Relaxed surfaces of CsSi4Nb16Te16 (C2/m)

Miller indices refer to the conventional cell with roughly a = 40.8 Å, b = 4.8 Å, c = 10.3 Å, beta = 104.7°. A slab's termination, or an adsorbate's site, needn't be the most stable one. Unless it was free, the lattice is the bulk crystal's, which may come from another functional.

A (100) slab (1 Cs, 16 Nb, 4 Si and 16 Te atoms), relaxed in r2SCAN+rVV10 with the first 17 atoms held:
37
Lattice="4.8478 0 0 0 10.4221 0 0 0 34.1599" pbc="T T F"
Nb 0 2.255 12.664
Nb 2.424 8.429 12.936
Te 2.424 3.818 13.197
Te 0 6.945 13.711
Nb 2.424 1.093 13.987
Nb 0 9.766 14.119
Te 0 1.849 15.49
Te 2.424 9.209 15.647
Cs 2.424 5.097 17.08
Te 2.424 0.986 18.513
Te 0 8.346 18.67
Nb 0 0.428 20.041
Nb 2.424 9.102 20.173
Te 0 3.249 20.449
Te 2.424 6.377 20.963
Nb 2.424 1.765 21.224
Nb 0 7.94 21.496
Te 2.424 1.339 8.185
Te 0 8.728 8.396
Nb 0 0.806 9.74
Nb 2.424 9.47 9.857
Te 0 3.61 10.18
Te 2.424 6.755 10.658
Nb 2.424 2.14 10.903
Nb 0 8.297 11.196
Si 1.212 0.07 11.921
Si 3.636 0.07 11.921
Si 1.212 10.125 22.239
Si 3.636 10.125 22.239
Nb 0 1.898 22.964
Nb 2.424 8.055 23.257
Te 2.424 3.44 23.502
Te 0 6.584 23.979
Nb 2.424 0.725 24.303
Nb 0 9.389 24.42
Te 0 1.467 25.764
Te 2.424 8.856 25.975

A (20-1) slab (2 Cs, 32 Nb, 8 Si and 32 Te atoms), relaxed in r2SCAN+rVV10 with the first 54 atoms held:
74
Lattice="4.8478 0 0 2.4239 20.338 0 0 0 41.3816" pbc="T T F"
Nb 4.848 1.386 12.545
Te 4.848 20.079 12.9
Nb 2.424 5.562 13.334
Nb 2.424 2.376 14.001
Te 4.848 6.939 14.225
Nb 4.848 4.11 14.335
Te 4.848 10.671 15.349
Te 4.848 1.467 15.381
Cs 2.424 17.726 15.646
Te 2.424 4.443 15.943
Te 2.424 13.647 15.911
Nb 2.424 11.004 16.957
Te 2.424 8.175 17.067
Nb 4.848 12.738 17.291
Nb 4.848 9.552 17.958
Te 2.424 0.186 18.279
Te 4.848 15.373 18.393
Nb 2.424 13.728 18.747
Te 4.848 3.204 18.862
Si 3.636 11.474 19.22
Si 6.06 11.474 19.22
Nb 2.424 9.225 19.692
Nb 4.848 0.564 19.91
Te 4.848 7.622 20.023
Te 2.424 18.083 19.985
Nb 2.424 2.284 20.219
Nb 4.848 13.417 20.473
Nb 4.848 19.423 20.908
Nb 4.848 10.217 21.163
Te 2.424 4.88 21.358
Te 2.424 14.757 21.396
Nb 2.424 11.937 21.471
Nb 4.848 3.276 21.689
Si 1.212 1.028 22.162
Si 3.636 1.028 22.162
Te 2.424 9.298 22.52
Nb 2.424 19.112 22.634
Te 4.848 17.467 22.989
Te 4.848 12.316 23.102
Nb 2.424 2.95 23.424
Nb 4.848 20.101 24.091
Te 4.848 4.327 24.314
Nb 4.848 1.498 24.424
Te 4.848 8.059 25.438
Te 2.424 19.193 25.47
Cs 2.424 15.114 25.736
Te 2.424 1.831 26.033
Te 2.424 11.034 26.001
Nb 2.424 8.392 27.047
Te 2.424 5.563 27.157
Nb 4.848 10.126 27.381
Nb 4.848 6.94 28.047
Te 4.848 12.761 28.482
Nb 2.424 11.116 28.837
Te 2.424 2.806 8.212
Te 4.848 5.784 8.756
Nb 4.848 3.152 9.813
Te 4.848 0.315 9.918
Nb 2.424 4.893 10.134
Nb 2.424 1.689 10.813
Te 2.424 7.5 11.264
Nb 4.848 5.892 11.59
Si 1.211 3.638 12.068
Si 3.636 3.638 12.068
Si 1.212 8.864 29.314
Si 3.635 8.864 29.314
Nb 2.424 6.61 29.791
Te 4.848 5.002 30.118
Nb 4.848 10.812 30.569
Nb 4.848 7.608 31.247
Te 2.424 12.187 31.464
Nb 2.424 9.35 31.568
Te 2.424 6.717 32.625
Te 4.848 9.695 33.169

A (001) slab (2 Cs, 32 Nb, 8 Si and 32 Te atoms), relaxed in r2SCAN+rVV10 with the first 41 atoms held:
74
Lattice="4.8478 0 0 2.4239 20.3962 0 0 0 36.6654" pbc="T T F"
Nb 2.424 17.924 12.737
Nb 4.848 0.78 12.945
Nb 4.848 7.382 13.66
Nb 4.848 10.635 13.868
Te 2.424 15.519 14.232
Nb 4.848 17.157 14.325
Nb 2.424 8.963 14.436
Si 3.636 19.451 14.47
Si 6.06 19.451 14.47
Nb 2.424 1.364 14.599
Te 4.848 2.985 14.738
Te 2.424 6.128 14.782
Te 2.424 11.72 15.101
Nb 2.424 17.731 15.993
Te 4.848 8.856 16.084
Nb 4.848 0.572 16.198
Nb 4.848 19.321 16.781
Te 4.848 16.501 17.074
Te 2.424 1.707 17.428
Cs 4.848 5.442 18.333
Te 4.848 12.087 18.251
Te 2.424 19.193 18.415
Te 2.424 9.176 19.237
Te 2.424 14.778 19.591
Nb 2.424 11.959 19.885
Nb 4.848 10.311 20.467
Te 4.848 2.028 20.581
Nb 4.848 13.548 20.672
Te 4.848 19.56 21.564
Te 2.424 4.755 21.884
Te 4.848 7.898 21.927
Nb 2.424 9.519 22.067
Nb 2.424 1.921 22.23
Si 3.636 11.828 22.195
Si 6.06 11.828 22.195
Nb 2.424 14.123 22.341
Te 4.848 15.76 22.434
Nb 4.848 0.249 22.798
Nb 4.848 3.501 23.006
Nb 4.848 10.103 23.72
Nb 4.848 13.356 23.929
Te 4.848 9.292 8.175
Cs 4.848 3.073 9.053
Te 2.424 6.384 9.175
Te 2.424 12.015 9.497
Nb 2.424 9.195 9.824
Nb 4.848 7.564 10.425
Te 2.424 19.711 10.495
Nb 4.848 10.796 10.586
Te 4.848 16.841 11.502
Te 2.424 2.05 11.842
Te 4.848 5.174 11.945
Nb 2.424 6.793 12.009
Si 1.212 9.101 12.137
Si 3.636 9.101 12.137
Nb 4.848 19.604 12.173
Nb 2.424 11.391 12.264
Te 4.848 13.018 12.346
Te 2.424 18.241 24.282
Nb 4.848 19.872 24.39
Si 1.212 1.774 24.535
Si 3.636 1.774 24.535
Nb 2.424 11.686 24.497
Nb 2.424 4.084 24.661
Te 4.848 5.695 24.796
Te 2.424 8.86 24.811
Te 2.424 14.45 25.16
Nb 4.848 0.046 26.065
Te 4.848 11.577 26.141
Nb 4.848 3.29 26.267
Nb 2.424 1.628 26.84
Te 4.848 19.198 27.142
Te 2.424 4.396 27.478
Te 4.848 1.526 28.485

A (60-1) slab (2 Cs, 32 Nb, 8 Si and 32 Te atoms), relaxed in r2SCAN+rVV10 with the first 44 atoms held:
74
Lattice="4.8478 0 0 2.4239 32.5672 0 0 0 32.2855" pbc="T T F"
Nb 4.848 14.954 12.67
Te 4.848 2.572 12.819
Nb 2.424 19.206 12.949
Cs 2.424 24.265 12.992
Nb 2.424 29.325 13.035
Te 2.424 13.391 13.166
Nb 2.424 1.01 13.315
Te 4.848 20.717 13.69
Nb 2.424 16.113 13.978
Nb 4.848 17.892 14.112
Si 3.636 31.387 14.061
Si 6.06 31.387 14.061
Te 2.424 7.586 14.491
Te 4.848 10.61 14.689
Nb 4.848 29.2 14.792
Nb 4.848 0.877 15.083
Te 2.424 27.632 15.312
Te 4.848 15.399 15.493
Te 2.424 18.372 15.666
Te 2.424 2.341 15.817
Nb 4.848 8.115 16.043
Nb 2.424 30.354 16.128
Nb 2.424 9.875 16.158
Nb 4.848 32.114 16.242
Te 4.848 5.321 16.468
Te 2.424 21.857 16.619
Te 4.848 24.83 16.793
Te 2.424 12.597 16.974
Nb 2.424 6.784 17.202
Nb 4.848 11.029 17.494
Te 4.848 29.619 17.597
Te 4.848 0.076 17.795
Si 1.212 8.842 18.224
Si 3.636 8.842 18.224
Nb 4.848 22.337 18.174
Nb 2.424 24.116 18.307
Te 4.848 19.512 18.596
Nb 4.848 6.652 18.971
Te 2.424 26.838 19.12
Nb 2.424 10.904 19.25
Cs 2.424 15.964 19.293
Nb 2.424 21.023 19.336
Te 2.424 5.089 19.466
Nb 4.848 25.275 19.615
Te 2.424 15.909 8.181
Te 4.848 18.921 8.396
Nb 4.848 16.422 9.738
Nb 2.424 18.189 9.861
Te 4.848 13.617 10.171
Te 2.424 30.117 10.314
Te 2.424 0.555 10.518
Te 2.424 20.925 10.672
Nb 2.424 15.085 10.894
Nb 4.848 19.332 11.2
Si 3.636 17.142 11.923
Si 6.059 17.142 11.923
Nb 4.848 30.631 11.87
Nb 2.424 32.408 11.993
Te 4.848 27.787 12.302
Te 4.848 12.442 19.983
Nb 2.424 7.821 20.292
Nb 4.848 9.598 20.415
Si 3.636 23.087 20.363
Si 6.059 23.087 20.363
Nb 4.848 20.897 21.086
Nb 2.424 25.144 21.392
Te 2.424 19.304 21.613
Te 4.848 7.107 21.768
Te 2.424 10.112 21.972
Te 4.848 26.612 22.114
Nb 2.424 22.04 22.424
Nb 4.848 23.807 22.547
Te 4.848 21.308 23.889
Te 2.424 24.32 24.104

A (40-1) slab (2 Cs, 32 Nb, 8 Si and 32 Te atoms), relaxed in r2SCAN+rVV10 with the first 42 atoms held:
74
Lattice="4.8478 0 0 2.4239 25.0701 0 0 0 33.8617" pbc="T T F"
Nb 4.848 2.958 12.555
Te 4.848 7.607 12.779
Cs 2.424 18.618 12.838
Te 2.424 4.56 12.897
Nb 2.424 9.208 13.121
Nb 4.848 23.846 13.34
Si 1.212 11.457 13.593
Si 3.636 11.457 13.593
Nb 2.424 1.961 14.012
Nb 2.424 13.71 14.068
Te 2.424 22.459 14.237
Nb 4.848 0.229 14.343
Te 4.848 15.359 14.405
Nb 4.848 9.525 14.867
Te 4.848 2.864 15.381
Nb 4.848 12.731 15.523
Te 2.424 8.137 15.739
Nb 2.424 10.975 15.841
Te 4.848 24.957 15.95
Te 4.848 20.12 16.375
Te 2.424 13.586 16.908
Te 2.424 17.199 16.954
Te 4.848 10.665 17.487
Te 4.848 5.828 17.912
Nb 2.424 19.81 18.02
Te 2.424 22.648 18.123
Nb 4.848 18.054 18.338
Te 2.424 2.851 18.481
Nb 4.848 21.26 18.995
Nb 2.424 5.485 19.519
Te 4.848 15.426 19.456
Te 2.424 8.325 19.625
Nb 2.424 17.075 19.793
Nb 4.848 3.753 19.85
Si 3.636 19.328 20.268
Si 6.06 19.328 20.268
Nb 4.848 6.939 20.522
Nb 2.424 21.577 20.74
Te 4.848 1.155 20.964
Cs 2.424 12.167 21.023
Te 4.848 23.178 21.083
Nb 2.424 2.756 21.306
Te 2.424 1.49 8.22
Te 2.424 23.596 8.776
Te 4.848 12.29 9.73
Nb 4.848 1.167 9.822
Te 4.848 4.012 9.922
Nb 4.848 24.486 10.152
Te 2.424 9.311 10.288
Nb 2.424 2.633 10.817
Nb 2.424 11.949 11.333
Te 4.848 21.845 11.291
Te 2.424 14.802 11.432
Nb 2.424 23.516 11.61
Nb 4.848 10.211 11.66
Si 1.211 0.704 12.079
Si 3.636 0.704 12.079
Nb 4.848 13.394 12.341
Nb 4.848 17.391 21.52
Si 1.213 5.011 21.783
Si 3.635 5.011 21.783
Nb 4.848 20.574 22.202
Nb 2.424 7.269 22.252
Te 2.424 15.982 22.43
Nb 2.424 18.836 22.529
Te 4.848 8.939 22.571
Nb 4.848 3.082 23.045
Te 2.424 21.474 23.574
Nb 4.848 6.298 23.709
Te 2.424 1.703 23.939
Nb 2.424 4.548 24.039
Te 4.848 18.494 24.132
Te 2.424 7.189 25.086
Te 4.848 4.225 25.641

A (31-1) slab (3 Cs, 48 Nb, 12 Si and 48 Te atoms), relaxed in r2SCAN+rVV10:
111
Lattice="11.4944 0 0 3.5996 20.1632 0 0 0 31.0145" pbc="T T F"
Te 12.308 7.181 7.963
Te 7.319 19.036 8.874
Te 5.11 13.994 9.003
Si 8.987 15.323 9.154
Nb 6.648 16.335 9.19
Nb 1.524 5.062 9.546
Nb 2.858 8.137 9.508
Te 5.337 9.287 9.704
Te 2.248 2.422 9.901
Nb 9.339 17.631 10.183
Nb 7.561 13.528 10.271
Te 4.271 17.414 10.451
Te 10.637 4.837 10.949
Te 12.908 10.032 10.905
Si 3.226 6.165 10.988
Nb 5.589 6.968 11.133
Nb 4.211 3.881 11.156
Nb 12.251 7.225 11.152
Cs 10.096 0.707 11.325
Nb 10.292 14.814 11.299
Si 7.943 15.825 11.344
Te 11.807 17.18 11.431
Nb 6.797 18.116 11.545
Te 9.603 12.118 11.563
Nb 5.483 15.127 11.604
Te 6.835 4.562 11.651
Nb 3.489 8.516 12.22
Te 9.064 19.701 12.207
Nb 1.683 4.366 12.255
Te 5.924 12.436 12.374
Te 9.803 8.275 12.485
Nb 8.142 14.003 13.142
Nb 9.442 17.012 13.071
Te 3.044 14.931 13.236
Te 5.299 20.075 13.164
Nb 4.416 5.662 13.328
Si 2.064 6.675 13.284
Si 6.951 16.306 13.436
Nb 4.582 17.327 13.408
Nb 11.071 5.999 13.615
Te 5.966 8.096 13.618
Nb 12.353 8.956 13.57
Te 3.724 2.897 13.689
Te 10.684 14.713 14.143
Te 3.086 10.537 14.317
Te 11.402 3.279 14.403
Nb 5.522 14.442 14.521
Nb 7.356 18.644 14.46
Te 13.685 18.435 14.737
Nb 2.175 4.874 15.147
Nb 3.491 7.839 15.122
Te 10.831 10.914 15.144
Te 8.59 5.79 15.23
Si 12.495 7.168 15.437
Nb 10.099 8.195 15.439
Cs 7.405 1.896 15.507
Nb 8.311 15.759 15.575
Si 5.915 16.786 15.577
Te 9.82 18.164 15.784
Te 7.579 13.04 15.87
Nb 3.425 16.115 15.892
Nb 4.741 19.08 15.867
Te 4.725 5.519 16.277
Nb 12.888 9.512 16.494
Te 3.409 0.512 16.612
Nb 11.054 5.31 16.555
Te 3.829 13.418 16.698
Te 7.726 9.241 16.871
Te 11.086 0.894 17.326
Nb 6.057 14.998 17.445
Te 12.444 15.858 17.397
Nb 7.339 17.955 17.4
Nb 2.333 6.627 17.607
Si 11.459 7.648 17.579
Si 4.852 17.279 17.73
Nb 13.994 18.292 17.687
Te 3.871 9.024 17.779
Te 1.617 3.879 17.851
Nb 8.969 6.942 17.944
Nb 10.268 9.951 17.873
Te 8.608 15.679 18.53
Te 12.486 11.519 18.641
Te 9.346 4.253 18.808
Nb 3.427 15.438 18.795
Nb 5.233 19.588 18.76
Nb 12.927 8.827 19.41
Te 11.575 19.393 19.363
Nb 11.613 5.838 19.469
Te 8.808 11.836 19.452
Te 6.603 6.774 19.584
Cs 4.714 3.084 19.69
Si 10.467 8.129 19.67
Nb 8.118 9.14 19.715
Nb 6.159 16.729 19.862
Nb 12.822 16.986 19.882
Nb 14.199 20.073 19.858
Si 3.689 17.789 20.027
Te 5.503 13.922 20.11
Te 7.774 19.117 20.065
Te 2.644 6.54 20.563
Nb 10.849 10.426 20.743
Nb 9.071 6.323 20.831
Te 1.068 1.369 21.114
Te 13.073 14.667 21.31
Nb 4.057 15.817 21.506
Nb 5.392 18.892 21.469
Nb 11.762 7.62 21.824
Si 9.423 8.631 21.86
Te 1.806 9.961 22.011
Te 11.091 4.918 22.14
Te 6.102 16.774 23.052

A (310) slab (3 Cs, 48 Nb, 12 Si and 48 Te atoms), relaxed in r2SCAN+rVV10 with the first 55 atoms held:
111
Lattice="10.4221 0 0 5.0974 20.9888 0 0 0 31.6351" pbc="T T F"
Nb 9.766 15.691 12.518
Te 1.279 1.963 12.615
Nb 7.09 2.207 12.706
Te 11.75 9.29 12.738
Si 10.493 13.212 12.894
Te 12.271 16.978 12.993
Nb 9.472 10.862 13.318
Nb 2.954 4.116 13.411
Te 8.766 4.358 13.5
Te 6.753 11.592 13.588
Nb 12.565 11.834 13.677
Nb 6.048 5.089 13.77
Te 8.346 19.961 14.095
Si 5.026 2.738 14.194
Te 3.77 6.66 14.35
Nb 8.429 13.743 14.382
Te 3.818 13.988 14.472
Nb 5.753 0.259 14.57
Te 8.574 0.641 14.711
Nb 11.515 14.728 14.746
Nb 2.843 1.623 15.074
Te 8.749 8.643 15.083
Si 10.493 12.372 15.168
Te 9.209 16.285 15.321
Nb 7.222 3.002 15.583
Nb 11.233 9.911 15.551
Te 3.617 10.313 15.699
Cs 5.097 17.63 15.818
Te 1.48 3.957 15.936
Nb 4.287 4.36 16.085
Nb 8.297 11.268 16.052
Te 11.408 18.974 16.314
Si 5.026 1.898 16.467
Te 6.77 5.627 16.553
Nb 12.677 12.647 16.561
Te 6.945 13.63 16.924
Nb 9.102 20.531 16.889
Nb 9.766 14.012 17.065
Te 1.279 0.283 17.163
Nb 7.09 0.528 17.253
Te 11.75 7.611 17.285
Si 10.493 11.532 17.441
Te 12.271 15.299 17.541
Nb 9.472 9.182 17.865
Nb 2.954 2.437 17.958
Te 8.766 2.678 18.047
Te 6.753 9.913 18.135
Nb 12.565 10.154 18.224
Nb 6.048 3.409 18.317
Te 8.346 18.281 18.642
Si 5.026 1.059 18.741
Te 3.77 4.98 18.898
Nb 8.429 12.063 18.93
Te 3.818 12.308 19.02
Nb 10.851 19.568 19.117
Te 11.801 11.02 8.245
Si 10.516 14.904 8.368
Nb 9.55 12.583 8.811
Te 6.838 13.256 9.039
Nb 12.529 13.555 9.191
Te 3.4 0.877 9.327
Nb 8.482 15.356 9.846
Te 8.449 2.578 9.868
Te 14.17 15.718 9.945
Nb 5.827 1.815 10.243
Nb 11.462 16.37 10.238
Te 8.778 10.359 10.462
Nb 2.822 3.193 10.716
Si 10.504 14.038 10.687
Te 9.178 17.904 10.765
Te 1.637 5.651 10.936
Nb 11.258 11.601 10.992
Te 3.625 12.049 11.117
Nb 7.27 4.645 11.245
Cs 5.489 19.455 11.198
Te 6.646 7.289 11.547
Nb 8.31 12.948 11.482
Si 5.04 3.658 11.739
Nb 4.233 6.011 11.745
Te 11.472 20.577 11.787
Nb 12.681 14.354 12.009
Nb 4.057 1.252 12.339
Te 6.958 15.297 12.309
Nb 11.462 13.019 19.296
Te 13.659 19.962 19.327
Nb 7.935 20.905 19.626
Te 9.145 14.683 19.848
Nb 11.287 8.26 19.89
Si 10.479 10.612 19.896
Te 8.874 6.981 20.088
Nb 7.209 1.323 20.153
Nb 8.25 9.626 20.39
Cs 4.706 15.804 20.437
Te 1.472 2.222 20.518
Nb 4.262 2.67 20.643
Te 3.46 8.619 20.699
Si 5.016 0.232 20.948
Nb 12.698 11.077 20.919
Te 11.439 17.356 20.87
Te 6.741 3.912 21.173
Nb 9.692 12.455 21.392
Nb 9.155 18.889 21.397
Te 6.447 19.542 21.69
Te 7.07 11.692 21.767
Nb 12.135 19.904 21.789
Te 12.119 13.393 22.309
Nb 2.99 0.715 22.444
Te 8.681 1.014 22.596
Nb 5.969 1.688 22.824
Si 10.101 20.356 23.267
Te 3.719 3.25 23.39

A (310) slab (5 Cs, 80 Nb, 20 Si and 80 Te atoms), relaxed in r2SCAN+rVV10 with the first 55 atoms held:
185
Lattice="10.4221 0 0 5.0974 20.9888 0 0 0 40.7302" pbc="T T F"
Nb 9.766 14.012 17.065
Te 1.279 0.283 17.163
Nb 7.09 0.528 17.253
Te 11.75 7.611 17.285
Si 10.493 11.532 17.441
Te 12.271 15.299 17.541
Nb 9.472 9.182 17.865
Nb 2.954 2.437 17.958
Te 8.766 2.678 18.047
Te 6.753 9.913 18.135
Nb 12.565 10.154 18.224
Nb 6.048 3.409 18.317
Te 8.346 18.281 18.642
Si 5.026 1.059 18.741
Te 3.77 4.98 18.898
Nb 8.429 12.063 18.93
Te 3.818 12.308 19.02
Nb 10.851 19.568 19.117
Nb 11.515 13.049 19.293
Te 13.671 19.95 19.258
Te 8.749 6.964 19.63
Nb 7.94 20.933 19.621
Si 10.493 10.693 19.715
Te 9.209 14.606 19.869
Nb 7.222 1.323 20.131
Nb 11.233 8.231 20.098
Te 3.617 8.634 20.247
Cs 5.097 15.95 20.365
Te 1.48 2.278 20.483
Nb 4.287 2.681 20.632
Nb 8.297 9.589 20.6
Te 11.408 17.294 20.862
Si 5.026 0.219 21.015
Te 6.77 3.948 21.1
Nb 12.677 10.968 21.109
Nb 9.102 18.852 21.437
Te 6.945 11.95 21.472
Nb 9.766 12.332 21.613
Te 6.377 19.592 21.71
Te 11.75 5.931 21.833
Nb 12.188 19.837 21.801
Si 10.493 9.853 21.989
Te 12.271 13.619 22.088
Nb 9.472 7.502 22.413
Nb 2.954 0.757 22.506
Te 8.766 0.999 22.595
Te 6.753 8.233 22.683
Nb 2.143 8.475 22.772
Nb 6.048 1.729 22.865
Te 8.346 16.602 23.19
Si 10.124 20.368 23.289
Te 3.77 3.301 23.445
Nb 8.429 10.384 23.477
Te 3.818 10.628 23.568
Nb 10.851 17.888 23.665
Te 11.878 11.036 8.251
Si 10.522 14.89 8.358
Nb 9.594 12.558 8.799
Te 6.867 13.187 9.012
Nb 12.556 13.583 9.196
Te 3.374 0.905 9.337
Nb 8.471 15.316 9.822
Te 8.432 2.64 9.899
Te 14.157 15.777 9.951
Nb 5.804 1.869 10.236
Nb 11.432 16.382 10.221
Te 8.855 10.324 10.449
Si 10.513 14.035 10.682
Te 9.122 17.885 10.73
Nb 2.77 3.202 10.751
Te 1.593 5.659 11.016
Nb 11.31 11.614 10.993
Te 3.667 12.116 11.139
Cs 5.477 19.455 11.18
Nb 7.265 4.706 11.299
Nb 8.336 12.908 11.461
Te 6.602 7.342 11.631
Si 5.014 3.706 11.714
Nb 4.188 6.06 11.825
Te 11.462 20.625 11.77
Nb 12.678 14.398 12.015
Nb 4.035 1.268 12.334
Te 6.934 15.233 12.276
Nb 9.725 15.682 12.493
Te 1.222 1.939 12.672
Nb 7.067 2.267 12.699
Te 11.848 9.312 12.739
Si 10.51 13.214 12.899
Te 12.181 17.027 12.955
Nb 9.523 10.853 13.294
Nb 2.974 4.1 13.413
Te 8.808 4.413 13.57
Te 6.787 11.542 13.563
Nb 12.592 11.882 13.688
Nb 6.006 5.086 13.772
Te 8.353 19.963 14.085
Si 5.026 2.755 14.164
Nb 8.432 13.717 14.358
Te 3.719 6.686 14.465
Te 3.817 14.057 14.499
Nb 5.756 0.289 14.558
Te 8.584 0.658 14.71
Nb 11.491 14.744 14.741
Te 8.778 8.631 15.047
Nb 2.86 1.634 15.072
Si 10.502 12.373 15.168
Te 9.156 16.273 15.314
Nb 7.204 3.014 15.575
Nb 11.255 9.915 15.551
Te 3.634 10.344 15.706
Cs 4.88 17.813 15.855
Te 1.467 3.958 15.951
Nb 8.311 11.247 16.044
Nb 4.285 4.347 16.082
Te 11.407 18.977 16.299
Si 5.029 1.9 16.461
Te 6.762 5.643 16.563
Nb 12.677 12.659 16.572
Te 6.951 13.604 16.903
Nb 9.103 20.533 16.889
Nb 11.514 11.368 23.841
Te 13.666 18.296 23.827
Te 8.758 5.269 24.168
Nb 7.94 19.241 24.158
Si 10.49 9.011 24.27
Te 9.21 12.923 24.431
Nb 11.235 6.564 24.649
Nb 12.306 20.653 24.687
Te 3.631 6.953 24.779
Cs 5.315 14.087 24.876
Te 1.463 0.567 25.024
Nb 4.264 0.997 25.179
Nb 8.316 7.897 25.155
Te 11.461 15.627 25.416
Si 10.115 19.527 25.562
Te 6.742 2.28 25.683
Nb 12.659 9.278 25.658
Te 6.935 10.253 26.021
Nb 9.126 17.156 25.989
Nb 9.764 10.622 26.173
Te 6.377 17.843 26.231
Te 1.378 4.225 26.265
Nb 12.185 18.183 26.372
Si 10.493 8.156 26.566
Te 12.264 11.937 26.645
Nb 9.513 5.825 26.958
Nb 8.025 20.018 27.043
Te 6.712 6.499 27.16
Te 13.83 20.358 27.168
Nb 2.124 6.812 27.317
Nb 5.996 0.058 27.436
Te 8.436 14.873 27.775
Si 10.106 18.686 27.832
Te 3.672 1.6 27.992
Nb 8.453 8.644 28.032
Te 3.875 8.972 28.058
Nb 10.892 16.219 28.237
Nb 11.485 9.643 28.396
Te 13.682 16.667 28.455
Nb 7.939 17.502 28.715
Nb 11.332 4.852 28.905
Si 10.506 7.206 29.016
Te 9.155 11.275 28.96
Te 8.917 3.569 29.099
Nb 12.281 18.992 29.269
Nb 8.254 6.206 29.431
Cs 4.717 12.445 29.55
Te 6.527 19.785 29.591
Te 3.505 5.252 29.714
Nb 9.307 20.286 29.737
Nb 2.327 7.709 29.979
Te 11.495 14.015 30
Si 10.104 17.866 30.049
Te 6.664 0.588 30.281
Nb 9.716 9.042 30.495
Nb 9.185 15.518 30.509
Te 7.087 8.271 30.831
Te 6.46 16.123 30.779
Nb 12.146 16.584 30.909
Te 12.145 10.007 31.393
Nb 8.061 18.317 31.534
Te 13.75 18.713 31.718
Nb 11.023 19.342 31.931
Si 10.095 17.01 32.373
Te 8.739 20.865 32.479

A (91-2) slab (4 Cs, 64 Nb, 16 Si and 64 Te atoms), relaxed in r2SCAN+rVV10 with the first 98 atoms held:
148
Lattice="14.2346 0 0 -4.5228 23.2392 0 0 0 32.9438" pbc="T T F"
Te -3.311 18.385 12.438
Te 9.414 21.997 12.423
Nb 9.794 10.075 12.5
Nb 4.247 18.821 12.648
Te 3.117 10.51 12.71
Te 8.567 7.523 12.753
Te 7.064 11.099 12.768
Nb 1.889 7.962 12.961
Si 0.253 20.351 13.165
Te -0.198 16.26 13.281
Nb 2.678 21.298 13.28
Nb 0.176 22.941 13.41
Si 12.136 9.488 13.487
Te 11.66 5.351 13.604
Nb 0.335 10.429 13.615
Te 3.65 16.229 13.618
Nb -2.176 12.072 13.735
Nb 1.767 0.123 13.835
Te 1.319 5.383 13.951
Nb 1.62 18.303 13.996
Cs 7.631 3.771 14.078
Te -0.292 2.159 14.204
Nb 9.118 12.478 14.159
Nb -0.741 7.419 14.321
Nb -1.32 18.709 14.421
Te 7.089 14.552 14.538
Nb -3.831 20.353 14.54
Te 3.601 2.192 14.551
Nb 10.563 7.841 14.745
Si -1.398 21.294 14.669
Nb 8.061 9.484 14.876
Te 10.937 14.521 14.875
Si 10.485 10.43 14.991
Nb 8.849 22.82 15.195
Te 6.694 0.019 15.402
Te 10.635 0.643 15.43
Te 3.675 19.682 15.388
Te 7.622 20.271 15.445
Nb 6.492 11.96 15.507
Te 1.325 8.785 15.732
Te -0.185 12.396 15.717
Nb 0.945 20.707 15.655
Te 5.265 9.409 15.761
Te 3.762 12.985 15.775
Nb -1.413 9.847 15.968
Si -3.049 22.237 16.172
Te -3.5 18.146 16.288
Nb -0.624 23.183 16.287
Nb 1.397 1.587 16.417
Si 8.834 11.373 16.494
Te 8.358 7.236 16.611
Nb 11.268 12.314 16.622
Te 0.348 18.115 16.625
Nb 8.757 13.958 16.742
Nb 12.7 2.009 16.842
Te 12.251 7.269 16.958
Nb -1.682 20.189 17.003
Cs 4.329 5.657 17.085
Te 10.641 4.045 17.211
Nb 5.816 14.364 17.166
Nb 10.192 9.305 17.328
Nb 9.613 20.595 17.428
Te 3.787 16.438 17.545
Nb 7.102 22.238 17.547
Te 0.299 4.077 17.558
Si 9.535 23.179 17.676
Nb 7.261 9.726 17.752
Nb 4.759 11.369 17.883
Te 7.635 16.407 17.882
Si 7.183 12.316 17.998
Nb 10.07 1.466 18.202
Te 3.392 1.904 18.409
Te 7.333 2.529 18.437
Te 0.373 21.568 18.395
Nb 3.19 13.846 18.514
Te 4.32 22.157 18.452
Te -1.977 10.67 18.74
Te 10.747 14.282 18.725
Nb -2.357 22.592 18.662
Te 1.963 11.295 18.768
Te 0.46 14.87 18.782
Nb 9.52 11.733 18.975
Si 12.407 0.883 19.179
Nb 0.596 1.829 19.294
Te 7.433 20.031 19.295
Nb 12.33 3.473 19.424
Si 5.532 13.259 19.501
Te 5.056 9.122 19.619
Nb 7.966 14.2 19.629
Te -2.954 20 19.632
Nb 5.455 15.843 19.749
Nb 9.398 3.894 19.849
Te 8.949 9.154 19.965
Nb 9.251 22.074 20.011
Cs 1.027 7.542 20.092
Nb 2.514 16.249 20.173
Nb 6.89 11.19 20.335
Nb 6.311 22.48 20.435
Te 1.833 21.598 8.247
Te -0.512 10.713 8.587
Nb 1.264 19.044 9.274
Te -1.433 20.064 9.413
Te 0.031 16.533 9.485
Nb -1.094 8.172 9.603
Te 10.438 9.162 9.742
Te 11.936 5.625 9.811
Si 3.573 18.444 10.21
Nb 3.442 20.985 10.44
Si 1.226 7.582 10.533
Nb 1.119 10.123 10.788
Nb 0.578 21.465 10.816
Nb -1.792 10.578 11.135
Te 3.03 0.311 11.195
Te 6.962 0.27 11.511
Te 10.392 12.665 11.518
Nb 1.984 16.875 11.464
Nb -0.502 18.451 11.532
Cs 11.335 1.607 11.576
Si 1.889 19.421 11.724
Nb -0.352 6.015 11.799
Te 0.064 12.595 11.828
Nb 11.392 7.569 11.868
Si -0.46 8.563 12.049
Nb -2.07 20.944 12.17
Te 5.425 21.334 12.391
Nb 8.407 0.807 20.364
Nb 1.556 13.186 20.702
Si 10.599 1.918 20.793
Te 10.931 5.932 20.849
Nb 3.955 11.67 20.774
Si 3.742 14.315 21.122
Te 3.882 18.325 21.297
Te 1.589 0.218 21.415
Te 0.176 3.806 21.408
Nb 13.06 1.245 21.634
Te 8.942 12.575 21.738
Te 7.52 16.202 21.713
Nb 6.193 13.628 21.956
Nb 11.742 3.663 22.171
Nb 4.873 16.081 22.494
Te 3.86 22.344 22.511
Te 8.023 21.818 22.649
Te 1.588 11.36 22.782
Nb 10.648 0.572 22.907
Te 5.686 10.977 22.977
Nb 3.779 12.966 23.232
Te 12.083 2.265 24.496
Te 5.223 14.67 24.809
